Relaxed structures from a DFT study of Co5B16 (Pmma)

They can include metastable forms and reference structures, such as a clean host or a free molecule. Learned potentials proposed many of the starting structures, and made any amorphous part.

A crystal (Co5B16), relaxed in rev-vdW-DF2:
{"group": "Pmma", "cell": {"a": 19.017, "b": 2.922, "c": 5.443}, "sites": [["B", "2e", 0.25, 0, 0.7864], ["B", "2f", 0.25, 0.5, 0.6115], ["B", "4i", 0.0684, 0, 0.3068], ["B", "4i", 0.1049, 0, 0.9843], ["B", "4i", 0.1616, 0, 0.2129], ["B", "4j", 0.0092, 0.5, 0.2923], ["B", "4j", 0.071, 0.5, 0.5074], ["B", "4j", 0.0769, 0.5, 0.8228], ["B", "4j", 0.2028, 0.5, 0.3337], ["Co", "2a", 0, 0, 0], ["Co", "4i", 0.1536, 0, 0.5739], ["Co", "4j", 0.1836, 0.5, 0.9534]]}
